Relaxed surfaces of CuGe2N3 (Cmc21)

Miller indices refer to the conventional cell with roughly a = 9.5 Å, b = 5.5 Å, c = 5.1 Å. A slab's termination, or an adsorbate's site, needn't be the most stable one. Unless it was free, the lattice is the bulk crystal's, which may come from another functional.

A (110) slab (6 Cu, 12 Ge and 18 N atoms), relaxed in r2SCAN:
36
Lattice="5.1565 0 0 0 5.4884 0 0 0 26.8992" pbc="T T F"
Cu 2.966 2.985 6.95
N 1.78 1.547 7.108
N 4.672 3.688 7.181
Ge 0.113 2.014 7.479
N 4.366 0.796 8.556
Ge 2.49 0.903 8.688
Ge 5.111 4.587 8.699
N 1.788 4.693 8.955
Cu 0.036 1.839 10.224
N 2.041 1.895 10.168
Ge 2.522 3.634 10.288
N 4.397 3.867 10.289
Cu 2.62 0.922 11.858
N 1.832 4.357 11.887
Ge 5.119 4.598 11.873
N 4.634 0.851 11.971
N 4.414 3.554 13.263
Ge 5.122 1.816 13.424
Ge 2.544 3.669 13.475
N 1.836 1.931 13.636
N 2.056 4.634 14.928
Ge 2.541 0.887 15.027
N 4.41 1.129 15.013
Cu 0.042 4.563 15.041
N 1.819 1.618 16.611
Ge 5.1 1.851 16.611
Cu 2.614 3.647 16.675
N 4.619 3.59 16.731
N 4.366 0.793 17.944
Ge 2.533 0.898 18.2
Ge 5.069 4.582 18.211
N 1.787 4.689 18.343
Ge 2.691 3.472 19.42
N 2.093 1.798 19.718
N 4.358 3.938 19.791
Cu 0.388 2.5 19.949

A (310) slab (8 Cu, 16 Ge and 24 N atoms), relaxed in r2SCAN:
48
Lattice="5.1565 0 0 0 9.5071 0 0 0 23.5125" pbc="T T F"
Ge 0.067 6.134 6.763
N 2.134 3.362 7.013
N 1.842 9.326 7.201
Cu 2.514 1.618 7.431
Cu 0.416 2.891 7.481
N 1.864 6.28 7.494
Ge 0.136 9.344 7.71
N 4.409 7.775 7.846
Ge 2.64 4.721 8.045
N 4.536 4.739 8.121
Ge 2.563 7.86 8.059
N 4.459 1.428 8.158
Cu 0.074 7.863 9.781
N 1.87 4.581 9.871
Ge 5.149 4.766 9.875
N 2.063 8.035 9.858
Ge 5.029 1.624 9.969
N 1.722 1.597 10.252
N 4.373 3.205 10.672
N 4.607 6.219 10.838
Cu 2.581 6.338 10.776
Ge 2.469 9.501 10.828
N 4.336 0.207 10.948
Ge 2.494 3.178 10.907
Ge 5.072 6.325 12.605
N 1.758 9.295 12.564
Ge 5.048 0.002 12.684
Cu 0.003 3.165 12.737
N 2.029 3.284 12.674
N 1.795 6.298 12.841
N 4.301 7.906 13.26
Ge 2.451 7.878 13.543
Ge 2.57 4.736 13.638
N 4.448 4.922 13.642
N 4.641 1.468 13.654
Cu 2.652 1.64 13.732
N 1.958 4.764 15.392
N 1.881 8.074 15.354
Ge 5.141 1.643 15.453
Ge 0.062 4.782 15.467
N 1.831 1.727 15.666
Ge 2.714 0.158 15.802
N 4.443 3.222 16.019
Cu 2.995 6.612 16.032
Cu 5.092 7.884 16.081
N 4.42 0.176 16.311
N 4.712 6.141 16.5
Ge 2.645 3.368 16.75

A (010) slab (8 Cu, 16 Ge and 24 N atoms), relaxed in r2SCAN:
48
Lattice="5.1565 0 0 0 9.5057 0 0 0 23.4822" pbc="T T F"
N 4.435 2.956 7.031
N 4.435 6.55 7.031
Cu 5.062 4.753 7.164
N 4.643 0 7.326
Ge 2.774 3.236 7.532
Ge 2.774 6.27 7.532
Cu 2.724 0 7.58
N 1.814 4.753 7.599
Ge 5.116 1.575 8.023
Ge 5.116 7.931 8.023
N 1.84 1.757 8.189
N 1.84 7.749 8.189
Cu 2.595 4.753 9.696
N 4.434 1.756 9.837
N 4.434 7.75 9.837
Ge 2.562 1.544 9.955
Ge 2.562 7.962 9.955
N 4.554 4.753 10.135
N 2.006 0 10.699
Cu 5.155 0 10.824
Ge 5.116 3.198 10.822
Ge 5.116 6.308 10.822
N 1.851 3.013 10.892
N 1.851 6.493 10.892
N 4.429 3.013 12.59
N 4.429 6.493 12.59
Cu 2.577 0 12.658
Ge 2.538 3.198 12.66
Ge 2.538 6.308 12.66
N 4.584 0 12.784
N 1.976 4.753 13.347
Ge 5.141 1.544 13.528
Ge 5.141 7.962 13.528
N 1.855 1.756 13.645
N 1.855 7.75 13.645
Cu 0.017 4.753 13.786
N 4.419 1.757 15.293
N 4.419 7.749 15.293
Ge 2.538 1.575 15.459
Ge 2.538 7.931 15.459
Cu 0.146 0 15.902
Ge 0.196 3.236 15.95
N 4.392 4.753 15.883
Ge 0.196 6.27 15.95
N 2.065 0 16.156
Cu 2.484 4.753 16.318
N 1.857 2.956 16.451
N 1.857 6.55 16.451

A (100) slab (6 Cu, 12 Ge and 18 N atoms), relaxed in r2SCAN with the first 12 atoms held:
36
Lattice="5.1565 0 0 0 5.4892 0 0 0 26.8334" pbc="T T F"
Ge 2.566 1.834 11.823
Ge 5.145 3.655 11.823
N 4.437 1.926 12.028
N 1.859 3.563 12.028
N 1.859 0.818 13.24
N 4.437 4.671 13.24
Ge 5.145 0.91 13.445
Ge 2.566 4.579 13.445
N 4.626 1.649 15.011
Cu 2.618 1.878 15.011
Cu 0.039 3.611 15.011
N 2.047 3.841 15.011
Ge 0.006 0.945 6.924
Ge 2.584 4.544 6.924
N 1.848 0.752 7.353
N 4.426 4.737 7.353
N 4.486 1.919 8.54
N 1.907 3.571 8.54
Ge 2.597 1.821 8.638
Ge 0.019 3.668 8.638
Cu 0.078 0.835 10.15
Cu 2.656 4.655 10.15
N 2.069 1.091 10.253
N 4.647 4.399 10.253
Ge 5.131 0.922 16.616
Ge 2.552 4.567 16.616
N 1.852 0.811 16.782
N 4.43 4.678 16.782
N 4.385 1.992 17.908
N 1.807 3.497 17.908
Ge 2.565 1.854 18.238
Ge 5.144 3.635 18.238
N 2.221 1.195 19.878
N 4.799 4.294 19.878
Cu 0.872 0.078 20.203
Cu 3.45 5.411 20.203
